Relaxed crystal structures

WSiO5 (C2/c), relaxed in r2SCANh:
{"group": "C2/c", "cell": {"a": 7.404, "b": 7.413, "c": 7.319, "beta": 119.45}, "sites": [["W", "4a", 0, 0, 0], ["Si", "4e", 0, 0.3767, 0.25], ["O", "4e", 0, 0.9346, 0.25], ["O", "8f", -0.0003, 0.2449, 0.0724], ["O", "8f", 0.2055, 0.4995, 0.3522]]}

GeWO5 (P-1), relaxed in r2SCANh:
{"group": "P-1", "cell": {"a": 6.608, "b": 4.639, "c": 5.206, "alpha": 90.2, "beta": 102.18, "gamma": 69}, "sites": [["W", "2i", 0.2561, 0.1296, 0.2814], ["Ge", "2i", 0.3066, 0.6018, 0.7873], ["O", "2i", -0.014, 0.1114, 0.245], ["O", "2i", 0.2121, 0.4595, 0.4759], ["O", "2i", 0.2224, 0.3293, 0.9745], ["O", "2i", 0.5957, 0.1336, 0.378], ["O", "2i", 0.4046, 0.7212, 0.1257]]}

ThWO5 (P-1), relaxed in r2SCANh:
{"group": "P-1", "cell": {"a": 7.715, "b": 5.092, "c": 5.557, "alpha": 90.27, "beta": 104.93, "gamma": 64.67}, "sites": [["W", "2i", 0.2961, 0.1183, 0.2634], ["Th", "2i", 0.2513, 0.6867, 0.7436], ["O", "2i", 0.0943, 0.0285, 0.312], ["O", "2i", 0.2039, 0.4436, 0.4201], ["O", "2i", 0.2074, 0.2916, 0.9503], ["O", "2i", 0.5564, 0.1143, 0.3617], ["O", "2i", 0.4217, 0.7248, 0.1504]]}

ZrWO5 (P-1), relaxed in r2SCANh:
{"group": "P-1", "cell": {"a": 7.075, "b": 4.877, "c": 5.569, "alpha": 91.32, "beta": 103.45, "gamma": 66.47}, "sites": [["W", "2i", 0.2772, 0.1295, 0.2723], ["Zr", "2i", 0.2851, 0.6415, 0.7693], ["O", "2i", 0.032, 0.0858, 0.2549], ["O", "2i", 0.2116, 0.4525, 0.4587], ["O", "2i", 0.2246, 0.329, 0.9871], ["O", "2i", 0.5847, 0.1191, 0.3808], ["O", "2i", 0.413, 0.7358, 0.1376]]}

Sc2WO6 (Pbcn), relaxed in r2SCANh:
{"group": "Pbcn", "cell": {"a": 4.721, "b": 17.033, "c": 5.13}, "sites": [["W", "4c", 0, 0.1134, 0.25], ["Sc", "4c", 0, 0.7755, 0.25], ["Sc", "4c", 0, 0.4427, 0.25], ["O", "8d", 0.2559, 0.0419, 0.3979], ["O", "8d", 0.2195, 0.1988, 0.4122], ["O", "8d", 0.2193, 0.1265, 0.9419]]}

Sc2WO6 (P2/c), relaxed in r2SCANh:
{"group": "P2/c", "cell": {"a": 7.902, "b": 5.373, "c": 5.045, "beta": 109.5}, "sites": [["W", "2e", 0, 0.3076, 0.25], ["Sc", "4g", 0.3655, 0.7564, 0.425], ["O", "4g", 0.1361, 0.3918, 0.0111], ["O", "4g", 0.1682, 0.1172, 0.4776], ["O", "2f", 0.5, 0.0205, 0.25], ["O", "2f", 0.5, 0.5144, 0.25]]}

Sc2WO6 (P21/c), relaxed in r2SCANh:
{"group": "P2_1/n", "cell": {"a": 5.09, "b": 7.207, "c": 10.667, "beta": 86.98}, "sites": [["W", "4e", 0.2319, 0.1736, 0.114], ["Sc", "4e", 0.3086, 0.6667, 0.076], ["Sc", "4e", 0.2178, 0.1008, 0.7546], ["O", "4e", 0.9685, 0.3353, 0.0667], ["O", "4e", 0.4664, 0.394, 0.1012], ["O", "4e", 0.4733, 0.1221, 0.2461], ["O", "4e", -0.0209, 0.1796, 0.263], ["O", "4e", 0.1247, 0.9263, 0.1173], ["O", "4e", 0.3605, 0.1373, 0.952]]}

Lu2WO6 (P2/c), relaxed in r2SCANh:
{"group": "P2/c", "cell": {"a": 7.522, "b": 5.252, "c": 11.183, "beta": 104.71}, "sites": [["W", "4g", 0.2789, 0.2558, 0.387], ["Lu", "2e", 0, 0.7394, 0.25], ["Lu", "2f", 0.5, 0.6834, 0.25], ["Lu", "4g", 0.2034, 0.1843, 0.0787], ["O", "4g", 0.152, 0.5316, 0.4303], ["O", "4g", 0.5116, 0.358, 0.3866], ["O", "4g", 0.2895, 0.9837, 0.2711], ["O", "4g", 0.367, 0.153, 0.5497], ["O", "4g", 0.0608, 0.0407, 0.396], ["O", "4g", 0.2113, 0.4639, 0.2262]]}
